Relaxed structures from a DFT study of the reaction N-SiH2(NEt2)* + N → N-SiH2(NEtCHMe)* + NH (hydrogen abstraction by a radical; following N-H* + SiH2(NEt2)2 → N-SiH2(NEt2)* + HNEt2; the grafted Si is bonded to one NH of the surface) on β-Si3N4(0001) with 6.0 NH2 and 6.0 NH per nm²

They can include metastable forms, forms that only their symmetry keeps from distorting, and reference structures, such as a clean host or a free molecule. Many lattices were held, and may come from another functional. Learned potentials proposed many of the starting structures, and made any amorphous part.

A slab (4 C, 56 H, 70 N and 46 Si atoms), relaxed in r2SCAN+rVV10 with the first 60 atoms held:
176
Lattice="13.1581 0 0 -6.5791 11.3953 0 0 0 27.5" pbc="T T F"
H 10.907 0.976 6
H 6.859 1.361 6
H 1.971 1.461 6
H 4.328 4.775 6
H 0.28 5.159 6
H 8.55 5.26 6
H -2.251 8.573 6
H 6.859 8.958 6
H 1.971 9.058 6
H 4.546 1.866 6.36
H -0.657 2.727 6.36
H 9.269 3.005 6.359
H -2.033 5.664 6.36
H 5.922 6.525 6.36
H 2.689 6.803 6.359
H 4.546 9.463 6.36
H -0.657 10.323 6.36
H -3.89 10.602 6.359
N 8.772 0 7.197
Si 10.487 0.212 7.197
Si 7.731 1.379 7.197
Si 1.52 2.207 7.197
N -0.203 2.392 7.197
N 4.609 2.426 7.197
N 8.752 2.779 7.197
N 2.193 3.798 7.197
Si 3.908 4.011 7.197
Si 1.152 5.177 7.197
Si 8.099 6.006 7.197
N -1.97 6.225 7.197
N 6.376 6.191 7.197
N 2.173 6.577 7.197
N -4.386 7.597 7.197
Si -2.672 7.809 7.197
Si 7.731 8.975 7.197
Si 1.52 9.804 7.197
N -0.203 9.989 7.197
N 4.609 10.023 7.197
N -4.406 10.375 7.197
N 4.386 0 8.649
N 10.985 1.02 8.649
N 1.97 1.372 8.649
N 6.783 1.406 8.649
Si 5.059 1.591 8.649
Si -1.152 2.42 8.649
Si 9.251 3.586 8.649
N -2.193 3.799 8.649
N 4.406 4.818 8.649
N 0.203 5.205 8.649
N 8.549 5.171 8.649
Si -1.52 5.389 8.649
Si 5.427 6.218 8.649
Si 2.672 7.384 8.649
N 4.386 7.597 8.649
N -2.173 8.617 8.649
N 1.97 8.969 8.649
N 6.782 9.003 8.649
Si 5.059 9.188 8.649
Si -1.152 10.017 8.649
Si -3.908 11.183 8.649
Si 10.492 0.201 10.1
Si 7.739 1.389 10.101
Si 1.506 2.208 10.101
N -0.219 2.392 10.093
N 4.618 2.413 10.095
N 8.761 2.791 10.093
N 2.193 3.799 10.132
Si 3.914 3.998 10.101
Si 1.159 5.189 10.101
Si 8.085 6.006 10.101
N -1.962 6.212 10.093
N 6.36 6.191 10.094
N 2.181 6.591 10.095
N -4.386 7.596 10.131
Si -2.665 7.797 10.1
Si 7.74 8.987 10.101
Si 1.505 9.803 10.104
N -0.219 9.988 10.093
N 4.617 10.01 10.094
N -4.399 10.389 10.094
N 2.193 11.393 10.132
N 4.384 0.002 11.644
N 10.991 1.003 11.552
N 1.952 1.376 11.555
N 6.798 1.418 11.554
Si 5.079 1.588 11.557
Si -1.162 2.408 11.554
Si 9.246 3.601 11.555
N -2.193 3.797 11.645
N 4.41 4.802 11.555
N 0.215 5.222 11.556
N 8.53 5.174 11.555
Si -1.506 5.384 11.554
Si 5.416 6.206 11.555
Si 2.668 7.401 11.556
N 4.387 7.599 11.65
N -2.169 8.6 11.555
N 1.945 8.971 11.564
N 6.796 9.016 11.555
Si 5.078 9.185 11.552
Si -1.167 10.008 11.551
Si -3.912 11.2 11.555
N -0.155 2.425 12.934
N 4.572 2.454 12.939
N 8.752 2.726 12.936
N -2.022 6.247 12.934
N 6.421 6.218 12.937
N 2.189 6.515 12.942
N -0.164 10.031 12.931
N 4.568 10.057 12.931
N -4.403 10.321 12.938
Si 10.477 0.235 13.018
Si 7.723 1.365 13.022
Si 1.539 2.209 13.018
Si 3.902 4.021 13.017
Si 1.145 5.157 13.017
Si 8.115 6.005 13.018
Si -2.686 7.821 13.014
Si 7.723 8.961 13.018
Si 1.526 9.818 13.024
N 8.776 0 13.178
N 2.196 3.798 13.18
N 8.768 7.596 13.181
H 4.172 1.821 13.632
H 9.509 2.677 13.621
H -0.495 3.104 13.618
H -2.445 5.614 13.615
H 2.974 6.415 13.59
H 6.082 6.899 13.618
H 4.228 9.418 13.644
H -3.645 10.276 13.621
H -0.504 10.721 13.603
H 1.795 7.939 14.32
N 10.913 1.149 14.416
N 6.741 1.274 14.432
N 2.098 1.376 14.425
N 4.335 4.936 14.419
N 0.143 5.097 14.422
N 8.676 5.173 14.425
N -2.228 8.715 14.421
N 1.953 8.939 14.448
N 6.721 8.894 14.427
H 11.896 1.355 14.541
H -0.532 5.841 14.54
H -1.237 8.893 14.524
H 1.787 0.422 14.552
H 6.102 2.029 14.637
H 8.371 4.218 14.557
H 5.315 5.142 14.558
H 6.088 9.666 14.591
H 10.5 0.795 15.27
H 7.233 0.938 15.252
H 2.021 1.908 15.282
H 3.892 4.632 15.276
H 0.642 4.912 15.283
H 8.613 5.705 15.283
H -2.625 8.361 15.282
H 7.216 8.645 15.274
H -0.346 10.229 15.817
Si 2.504 9.399 15.992
H 3.838 10.065 15.991
H 8.911 1.797 16.844
H 2.664 8.12 16.75
C 0.036 10.329 16.836
N 1.481 10.554 16.775
H -0.011 8.19 17.206
H -0.441 11.232 17.238
H 7.338 1.683 17.642
C 8.398 1.43 17.738
H -1.471 9.048 17.723
C -0.38 9.115 17.66
C 2.021 11.321 17.896
H 3.095 11.115 17.981
H 8.789 1.968 18.606
H 0.013 9.167 18.679
H 1.575 10.985 18.845

A slab (4 C, 56 H, 71 N and 46 Si atoms, net moment 3 μB), relaxed in r2SCAN+rVV10 with the first 60 atoms held:
177
Lattice="13.1581 0 0 -6.5791 11.3953 0 0 0 27.5" pbc="T T F"
H 10.907 0.976 6
H 6.859 1.361 6
H 1.971 1.461 6
H 4.328 4.775 6
H 0.28 5.159 6
H 8.55 5.26 6
H -2.251 8.573 6
H 6.859 8.958 6
H 1.971 9.058 6
H 4.546 1.866 6.36
H -0.657 2.727 6.36
H 9.268 3.005 6.359
H -2.033 5.664 6.36
H 5.922 6.525 6.36
H 2.69 6.803 6.359
H 4.546 9.463 6.36
H -0.657 10.323 6.36
H -3.89 10.602 6.359
N 8.772 0 7.197
Si 10.487 0.212 7.197
Si 7.731 1.378 7.197
Si 1.52 2.207 7.197
N -0.203 2.392 7.197
N 4.609 2.426 7.197
N 8.752 2.779 7.197
N 2.193 3.798 7.197
Si 3.908 4.011 7.197
Si 1.152 5.177 7.197
Si 8.099 6.006 7.197
N -1.97 6.225 7.197
N 6.376 6.19 7.197
N 2.173 6.577 7.197
N -4.386 7.597 7.197
Si -2.672 7.809 7.197
Si 7.731 8.975 7.197
Si 1.52 9.804 7.197
N -0.203 9.989 7.197
N 4.609 10.023 7.197
N -4.406 10.375 7.197
N 4.386 0 8.649
N 10.985 1.02 8.649
N 1.97 1.372 8.649
N 6.782 1.406 8.649
Si 5.059 1.591 8.649
Si -1.152 2.42 8.649
Si 9.251 3.586 8.649
N -2.193 3.798 8.649
N 4.406 4.818 8.649
N 0.203 5.205 8.649
N 8.549 5.171 8.649
Si -1.52 5.39 8.649
Si 5.427 6.218 8.649
Si 2.672 7.384 8.649
N 4.386 7.597 8.649
N -2.173 8.617 8.649
N 1.97 8.969 8.649
N 6.782 9.003 8.649
Si 5.059 9.188 8.649
Si -1.152 10.017 8.649
Si -3.908 11.183 8.649
Si 10.492 0.201 10.1
Si 7.739 1.389 10.101
Si 1.506 2.208 10.102
N -0.219 2.393 10.094
N 4.618 2.414 10.095
N 8.76 2.791 10.094
N 2.192 3.799 10.132
Si 3.914 3.998 10.102
Si 1.158 5.189 10.102
Si 8.085 6.007 10.102
N -1.962 6.211 10.094
N 6.36 6.191 10.094
N 2.181 6.591 10.095
N -4.386 7.597 10.13
Si -2.665 7.797 10.101
Si 7.739 8.987 10.101
Si 1.505 9.803 10.104
N -0.219 9.987 10.094
N 4.617 10.01 10.094
N -4.4 10.39 10.094
N 2.193 11.393 10.13
N 4.384 0.002 11.645
N 10.99 1.004 11.551
N 1.952 1.377 11.556
N 6.797 1.416 11.552
Si 5.079 1.588 11.557
Si -1.163 2.409 11.556
Si 9.244 3.6 11.556
N 10.963 3.798 11.648
N 4.41 4.802 11.555
N 0.215 5.221 11.557
N 8.53 5.174 11.555
Si -1.506 5.385 11.556
Si 5.416 6.206 11.556
Si 2.668 7.401 11.556
N -2.17 8.601 11.554
N 1.947 8.97 11.562
N 6.796 9.015 11.554
Si 5.078 9.186 11.553
Si -1.167 10.008 11.553
Si -3.913 11.2 11.556
N 4.387 7.599 11.651
N -0.155 2.422 12.936
N 4.577 2.456 12.94
N 8.745 2.727 12.938
N -2.022 6.25 12.936
N 6.42 6.217 12.938
N 2.187 6.514 12.941
N -0.163 10.027 12.933
N 4.572 10.062 12.932
N -4.406 10.322 12.938
Si 10.477 0.237 13.017
Si 7.72 1.362 13.02
Si 1.539 2.207 13.02
Si 3.902 4.021 13.018
Si 1.145 5.155 13.017
Si 8.114 6.005 13.018
Si -2.687 7.823 13.014
Si 7.722 8.961 13.018
Si 1.528 9.816 13.022
N 2.197 3.797 13.18
N 8.767 7.596 13.18
N 2.197 11.394 13.171
H 4.182 1.823 13.636
H 9.502 2.677 13.622
H -0.497 3.097 13.621
H -2.444 5.616 13.617
H 2.972 6.417 13.591
H 6.08 6.897 13.62
H 4.236 9.424 13.648
H -3.649 10.276 13.621
H -0.5 10.713 13.611
H 1.789 7.942 14.329
N 10.9 1.157 14.414
N 6.745 1.255 14.433
N 2.102 1.377 14.427
N 4.333 4.937 14.42
N 0.144 5.097 14.423
N 8.676 5.175 14.425
N -2.237 8.729 14.414
N 1.96 8.941 14.448
N 6.721 8.892 14.428
H -0.529 5.844 14.54
H -1.252 8.944 14.505
H 1.789 0.426 14.562
H 11.879 1.362 14.564
H 8.368 4.221 14.56
H 5.313 5.14 14.562
H 6.093 9.666 14.595
H 6.11 2.002 14.671
H 7.226 0.863 15.235
H 10.448 0.847 15.264
H 2.037 1.914 15.282
H 3.886 4.637 15.276
H 0.644 4.914 15.284
H 8.617 5.709 15.282
H -2.625 8.389 15.284
H 7.219 8.641 15.273
Si 2.532 9.413 15.98
H 3.885 10.034 15.952
H -0.163 9.629 16.176
H 2.634 8.144 16.765
N 1.558 10.618 16.761
H -0.468 11.211 16.848
H 8.179 1.997 16.904
C 0.143 10.307 16.98
H 9.814 0.195 17.495
C 8.756 0.087 17.761
C 8.123 1.469 17.86
H 7.073 1.415 18.16
C -0.173 9.673 18.33
H -1.227 9.386 18.375
H 0.434 8.778 18.497
H 8.647 2.065 18.611
H 2.169 11.015 18.761
H 0.013 10.364 19.156
N 2.047 10.007 21

A slab (4 C, 56 H, 71 N and 46 Si atoms, net moment 3 μB), relaxed in r2SCAN+rVV10 with the first 60 atoms held:
177
Lattice="13.1581 0 0 -6.5791 11.3953 0 0 0 27.5" pbc="T T F"
H 10.907 0.976 6
H 6.859 1.361 6
H 1.971 1.461 6
H 4.328 4.775 6
H 0.28 5.159 6
H 8.55 5.26 6
H -2.251 8.573 6
H 6.859 8.958 6
H 1.971 9.058 6
H 4.546 1.866 6.36
H -0.657 2.727 6.36
H 9.268 3.005 6.359
H -2.033 5.664 6.36
H 5.922 6.525 6.36
H 2.69 6.803 6.359
H 4.546 9.463 6.36
H -0.657 10.323 6.36
H -3.89 10.602 6.359
N 8.772 0 7.197
Si 10.487 0.212 7.197
Si 7.731 1.378 7.197
Si 1.52 2.207 7.197
N -0.203 2.392 7.197
N 4.609 2.426 7.197
N 8.752 2.779 7.197
N 2.193 3.798 7.197
Si 3.908 4.011 7.197
Si 1.152 5.177 7.197
Si 8.099 6.006 7.197
N -1.97 6.225 7.197
N 6.376 6.19 7.197
N 2.173 6.577 7.197
N -4.386 7.597 7.197
Si -2.672 7.809 7.197
Si 7.731 8.975 7.197
Si 1.52 9.804 7.197
N -0.203 9.989 7.197
N 4.609 10.023 7.197
N -4.406 10.375 7.197
N 4.386 0 8.649
N 10.985 1.02 8.649
N 1.97 1.372 8.649
N 6.782 1.406 8.649
Si 5.059 1.591 8.649
Si -1.152 2.42 8.649
Si 9.251 3.586 8.649
N -2.193 3.798 8.649
N 4.406 4.818 8.649
N 0.203 5.205 8.649
N 8.549 5.171 8.649
Si -1.52 5.39 8.649
Si 5.427 6.218 8.649
Si 2.672 7.384 8.649
N 4.386 7.597 8.649
N -2.173 8.617 8.649
N 1.97 8.969 8.649
N 6.782 9.003 8.649
Si 5.059 9.188 8.649
Si -1.152 10.017 8.649
Si -3.908 11.183 8.649
Si 10.492 0.201 10.101
Si 7.738 1.389 10.102
Si 1.506 2.208 10.102
N -0.219 2.392 10.094
N 4.618 2.414 10.095
N 8.76 2.791 10.093
N 2.192 3.799 10.132
Si 3.913 3.998 10.102
Si 1.158 5.189 10.102
Si 8.085 6.007 10.102
N -1.962 6.211 10.094
N 6.36 6.191 10.094
N 2.181 6.592 10.095
N -4.386 7.597 10.131
Si -2.665 7.797 10.1
Si 7.739 8.987 10.101
Si 1.505 9.803 10.104
N -0.22 9.987 10.094
N 4.616 10.01 10.094
N -4.399 10.389 10.094
N 2.193 11.393 10.132
N 4.384 0.002 11.645
N 10.99 1.003 11.553
N 1.952 1.376 11.555
N 6.797 1.417 11.555
Si 5.078 1.588 11.557
Si -1.162 2.408 11.556
Si 9.245 3.601 11.555
N -2.194 3.797 11.645
N 4.41 4.802 11.555
N 0.215 5.222 11.557
N 8.529 5.173 11.555
Si -1.506 5.384 11.555
Si 5.416 6.206 11.556
Si 2.668 7.4 11.556
N -2.169 8.6 11.554
N 1.947 8.971 11.563
N 6.795 9.015 11.554
Si 5.078 9.186 11.552
Si -1.167 10.007 11.553
Si -3.913 11.199 11.556
N 4.387 7.599 11.65
N -0.154 2.422 12.935
N 4.574 2.454 12.941
N 8.751 2.727 12.936
N -2.025 6.247 12.935
N 6.419 6.217 12.938
N 2.187 6.515 12.941
N -0.162 10.029 12.934
N 4.571 10.061 12.932
N -4.406 10.321 12.937
Si 10.479 0.237 13.021
Si 7.722 1.366 13.021
Si 1.539 2.207 13.02
Si 3.902 4.022 13.018
Si 1.145 5.155 13.018
Si 8.113 6.003 13.019
Si -2.69 7.82 13.012
Si 7.722 8.96 13.019
Si 1.529 9.818 13.021
N 8.776 0 13.184
N 2.197 3.797 13.179
N 8.766 7.594 13.179
H 4.17 1.822 13.632
H 9.509 2.678 13.618
H -0.496 3.097 13.621
H -2.449 5.614 13.614
H 2.973 6.414 13.589
H 6.08 6.897 13.62
H 4.242 9.422 13.649
H -3.65 10.277 13.622
H -0.501 10.714 13.611
H 1.787 7.934 14.314
N 10.906 1.156 14.415
N 6.741 1.277 14.433
N 2.103 1.377 14.426
N 4.333 4.937 14.42
N 0.142 5.097 14.422
N 8.676 5.173 14.425
N -2.235 8.724 14.413
N 1.959 8.932 14.444
N 6.72 8.893 14.428
H -0.539 5.836 14.535
H -1.245 8.918 14.496
H 1.79 0.425 14.562
H 11.883 1.363 14.568
H 6.099 2.03 14.636
H 8.372 4.217 14.558
H 5.312 5.143 14.561
H 6.099 9.673 14.599
H 7.236 0.949 15.253
H 10.443 0.872 15.269
H 2.04 1.913 15.281
H 3.888 4.636 15.277
H 0.636 4.917 15.287
H 8.62 5.705 15.283
H -2.616 8.373 15.282
H 7.217 8.638 15.273
Si 2.52 9.388 15.98
H -0.228 9.781 15.983
H 3.859 10.034 15.983
H 2.6 8.134 16.78
N 1.511 10.584 16.763
C 0.078 10.302 16.893
H -0.48 11.245 16.902
H 7.498 1.944 17.39
H 9.732 0.26 17.494
C 8.662 0.124 17.631
H 0.238 8.502 18.096
H -1.354 9.282 18.15
C -0.276 9.467 18.117
C 7.87 1.262 18.175
H 6.995 0.941 18.75
H 8.498 1.857 18.841
H 0.007 9.974 19.043
H 2.404 10.389 19.449
N 2.431 9.782 20.314

A slab (4 C, 55 H, 70 N and 46 Si atoms, net moment 1 μB), relaxed in r2SCAN+rVV10 with the first 60 atoms held:
175
Lattice="13.1581 0 0 -6.5791 11.3953 0 0 0 27.5" pbc="T T F"
H 10.907 0.976 6
H 6.859 1.361 6
H 1.971 1.461 6
H 4.328 4.775 6
H 0.28 5.159 6
H 8.55 5.26 6
H -2.251 8.573 6
H 6.859 8.958 6
H 1.971 9.058 6
H 4.546 1.866 6.36
H -0.657 2.727 6.36
H 9.269 3.005 6.359
H -2.033 5.664 6.36
H 5.922 6.525 6.36
H 2.689 6.803 6.359
H 4.546 9.463 6.36
H -0.657 10.323 6.36
H -3.89 10.602 6.359
N 8.772 0 7.197
Si 10.487 0.212 7.197
Si 7.731 1.379 7.197
Si 1.52 2.207 7.197
N -0.203 2.392 7.197
N 4.609 2.426 7.197
N 8.752 2.779 7.197
N 2.193 3.798 7.197
Si 3.908 4.011 7.197
Si 1.152 5.177 7.197
Si 8.099 6.006 7.197
N -1.97 6.225 7.197
N 6.376 6.191 7.197
N 2.173 6.577 7.197
N -4.386 7.597 7.197
Si -2.672 7.809 7.197
Si 7.731 8.975 7.197
Si 1.52 9.804 7.197
N -0.203 9.989 7.197
N 4.609 10.023 7.197
N -4.406 10.375 7.197
N 4.386 0 8.649
N 10.985 1.02 8.649
N 1.97 1.372 8.649
N 6.783 1.406 8.649
Si 5.059 1.591 8.649
Si -1.152 2.42 8.649
Si 9.251 3.586 8.649
N -2.193 3.799 8.649
N 4.406 4.818 8.649
N 0.203 5.205 8.649
N 8.549 5.171 8.649
Si -1.52 5.389 8.649
Si 5.427 6.218 8.649
Si 2.672 7.384 8.649
N 4.386 7.597 8.649
N -2.173 8.617 8.649
N 1.97 8.969 8.649
N 6.782 9.003 8.649
Si 5.059 9.188 8.649
Si -1.152 10.017 8.649
Si -3.908 11.183 8.649
Si 10.492 0.201 10.101
Si 7.738 1.39 10.103
Si 1.506 2.208 10.101
N -0.219 2.392 10.093
N 4.619 2.413 10.095
N 8.761 2.791 10.094
N 2.192 3.799 10.131
Si 3.913 3.997 10.101
Si 1.158 5.19 10.102
Si 8.085 6.006 10.101
N -1.962 6.212 10.093
N 6.36 6.191 10.094
N 2.18 6.592 10.095
N -4.386 7.597 10.13
Si -2.665 7.797 10.1
Si 7.739 8.987 10.1
Si 1.505 9.803 10.104
N -0.219 9.988 10.094
N 4.616 10.011 10.093
N -4.399 10.39 10.094
N 2.193 11.393 10.133
N 4.385 0.002 11.645
N 10.99 1.004 11.553
N 1.951 1.376 11.555
N 6.799 1.42 11.556
Si 5.08 1.588 11.557
Si -1.163 2.41 11.554
Si 9.244 3.6 11.557
N 10.963 3.798 11.646
N 4.408 4.803 11.553
N 0.214 5.223 11.556
N 8.529 5.173 11.554
Si -1.507 5.385 11.555
Si 5.415 6.206 11.554
Si 2.668 7.402 11.556
N 4.386 7.598 11.648
N -2.17 8.601 11.554
N 1.947 8.972 11.564
N 6.794 9.016 11.553
Si 5.076 9.184 11.55
Si -1.165 10.007 11.553
Si -3.912 11.199 11.556
N -0.155 2.43 12.933
N 4.564 2.456 12.935
N 8.75 2.726 12.939
N -2.025 6.249 12.934
N 6.418 6.216 12.937
N 2.186 6.517 12.942
N -0.162 10.025 12.935
N 4.563 10.055 12.928
N -4.406 10.321 12.937
Si 10.477 0.235 13.018
Si 7.719 1.366 13.029
Si 1.539 2.21 13.018
Si 3.899 4.024 13.016
Si 1.143 5.158 13.017
Si 8.112 6.004 13.017
Si -2.691 7.822 13.012
Si 7.721 8.961 13.016
Si 1.53 9.819 13.025
N 8.775 0.002 13.191
N 2.194 3.8 13.18
N 8.764 7.595 13.177
H 4.159 1.822 13.626
H 9.5 2.688 13.631
H -0.492 3.113 13.614
H -2.446 5.615 13.615
H 2.971 6.417 13.59
H 6.079 6.895 13.619
H 4.223 9.414 13.639
H -3.648 10.271 13.62
H -0.503 10.713 13.611
H 1.787 7.937 14.315
N 10.936 1.14 14.415
N 6.72 1.285 14.418
N 2.099 1.378 14.424
N 4.332 4.938 14.418
N 0.14 5.1 14.422
N 8.675 5.179 14.426
N -2.242 8.729 14.411
N 1.968 8.934 14.446
N 6.717 8.893 14.425
H 11.92 1.36 14.501
H -0.534 5.846 14.538
H -1.255 8.938 14.492
H 1.793 0.423 14.553
H 6.047 2.007 14.618
H 8.358 4.231 14.578
H 5.313 5.141 14.559
H 6.087 9.667 14.587
H 7.097 0.838 15.244
H 10.573 0.752 15.277
H 2.027 1.911 15.281
H 3.887 4.636 15.275
H 0.639 4.919 15.284
H 8.628 5.728 15.274
H -2.615 8.374 15.283
H 7.215 8.649 15.272
Si 2.532 9.356 15.993
H -0.221 9.717 15.99
H 3.871 10.009 15.999
H 9.102 1.695 16.555
H 2.634 8.073 16.748
C 0.142 10.353 16.785
N 1.527 10.511 16.828
H 7.576 1.814 17.43
C 8.612 1.475 17.507
H -1.823 10.715 17.453
H 5.841 0.657 17.815
C -0.801 10.955 17.756
C 2.113 11.385 17.843
H 3.165 11.103 17.96
H 9.101 2.063 18.29
H -0.672 10.588 18.786
H 1.638 11.197 18.814

A slab (4 C, 55 H, 70 N and 46 Si atoms, net moment 1 μB), relaxed in r2SCAN+rVV10 with the first 60 atoms held:
175
Lattice="13.1581 0 0 -6.5791 11.3953 0 0 0 27.5" pbc="T T F"
H 10.907 0.976 6
H 6.859 1.361 6
H 1.971 1.461 6
H 4.328 4.775 6
H 0.28 5.159 6
H 8.55 5.26 6
H -2.251 8.573 6
H 6.859 8.958 6
H 1.971 9.058 6
H 4.546 1.866 6.36
H -0.657 2.727 6.36
H 9.269 3.005 6.359
H -2.033 5.664 6.36
H 5.922 6.525 6.36
H 2.689 6.803 6.359
H 4.546 9.463 6.36
H -0.657 10.323 6.36
H -3.89 10.602 6.359
N 8.772 0 7.197
Si 10.487 0.212 7.197
Si 7.731 1.379 7.197
Si 1.52 2.207 7.197
N -0.203 2.392 7.197
N 4.609 2.426 7.197
N 8.752 2.779 7.197
N 2.193 3.798 7.197
Si 3.908 4.011 7.197
Si 1.152 5.177 7.197
Si 8.099 6.006 7.197
N -1.97 6.225 7.197
N 6.376 6.191 7.197
N 2.173 6.577 7.197
N -4.386 7.597 7.197
Si -2.672 7.809 7.197
Si 7.731 8.975 7.197
Si 1.52 9.804 7.197
N -0.203 9.989 7.197
N 4.609 10.023 7.197
N -4.406 10.375 7.197
N 4.386 0 8.649
N 10.985 1.02 8.649
N 1.97 1.372 8.649
N 6.783 1.406 8.649
Si 5.059 1.591 8.649
Si -1.152 2.42 8.649
Si 9.251 3.586 8.649
N -2.193 3.799 8.649
N 4.406 4.818 8.649
N 0.203 5.205 8.649
N 8.549 5.171 8.649
Si -1.52 5.389 8.649
Si 5.427 6.218 8.649
Si 2.672 7.384 8.649
N 4.386 7.597 8.649
N -2.173 8.617 8.649
N 1.97 8.969 8.649
N 6.782 9.003 8.649
Si 5.059 9.188 8.649
Si -1.152 10.017 8.649
Si -3.908 11.183 8.649
Si 10.493 0.2 10.103
Si 7.739 1.39 10.102
Si 1.505 2.208 10.102
N -0.219 2.39 10.095
N 4.617 2.414 10.093
N 8.761 2.791 10.093
N 2.193 3.799 10.132
Si 3.914 3.998 10.101
Si 1.16 5.189 10.101
Si 8.086 6.007 10.101
N -1.96 6.212 10.094
N 6.361 6.189 10.094
N 2.182 6.591 10.094
N -4.386 7.597 10.13
Si -2.665 7.797 10.101
Si 7.738 8.987 10.101
Si 1.504 9.803 10.104
N -0.22 9.99 10.094
N 4.617 10.009 10.095
N -4.401 10.39 10.093
N 2.193 11.393 10.134
N 4.38 0.004 11.639
N 10.992 0.998 11.559
N 1.948 1.377 11.557
N 6.794 1.425 11.555
Si 5.075 1.588 11.554
Si -1.162 2.405 11.557
Si 9.252 3.603 11.551
N -2.188 3.798 11.642
N 4.413 4.799 11.556
N 0.219 5.223 11.557
N 8.534 5.174 11.553
Si -1.502 5.386 11.554
Si 5.42 6.204 11.556
Si 2.671 7.401 11.552
N 4.389 7.596 11.647
N -2.168 8.601 11.553
N 1.942 8.969 11.565
N 6.796 9.018 11.556
Si 5.077 9.183 11.556
Si -1.17 10.011 11.552
Si -3.916 11.2 11.555
N -0.158 2.42 12.94
N 4.563 2.447 12.939
N 8.768 2.723 12.93
N 6.427 6.219 12.937
N -2.012 6.251 12.934
N 2.201 6.508 12.939
N -0.171 10.04 12.932
N 4.554 10.046 12.937
N -4.403 10.322 12.938
Si 10.471 0.226 13.023
Si 7.726 1.372 13.016
Si 1.536 2.206 13.022
Si 3.9 4.018 13.017
Si 1.147 5.156 13.018
Si 8.123 6.007 13.017
Si -2.675 7.824 13.017
Si 7.728 8.959 13.018
Si 1.517 9.819 13.023
N 8.767 0.002 13.178
N 2.195 3.795 13.182
N -4.382 7.597 13.177
H 4.144 1.813 13.622
H 9.524 2.674 13.613
H -0.502 3.094 13.626
H -2.429 5.619 13.62
H 2.997 6.39 13.573
H 6.092 6.903 13.616
H 4.173 9.41 13.635
H -3.641 10.273 13.616
H -0.53 10.684 13.638
H 1.868 7.912 14.204
N 10.907 1.122 14.432
N 6.745 1.343 14.439
N 2.103 1.374 14.426
N 4.336 4.935 14.415
N 0.148 5.105 14.426
N 8.688 5.173 14.42
N -2.244 8.717 14.427
N 1.968 8.912 14.421
N 6.724 8.888 14.424
H 6.075 2.096 14.533
H 5.315 5.152 14.545
H 1.8 0.419 14.559
H 11.887 1.326 14.575
H 8.384 4.218 14.552
H -0.516 5.857 14.555
H -1.27 8.909 14.623
H 6.073 9.649 14.568
H 10.465 0.793 15.282
H 7.295 1.241 15.284
H 2.047 1.906 15.284
H 3.904 4.63 15.277
H 0.643 4.894 15.282
H 8.641 5.704 15.28
H -2.725 8.411 15.262
H 7.218 8.664 15.278
Si 1.892 9.273 16.084
H 2.36 10.67 16.278
H -0.276 11.071 16.283
H 2.743 8.289 16.801
N 0.344 9.157 16.881
H -2.576 9.609 16.972
C -0.499 10.269 16.977
H 0.531 7.108 17.19
H -1.059 7.752 17.55
C 0.013 7.959 17.648
C -1.86 10.207 17.564
H -2.274 11.216 17.61
H -1.881 9.796 18.581
C 0.401 8.056 19.12
H 1.483 8.173 19.22
H -0.073 8.919 19.593
H 0.099 7.155 19.662
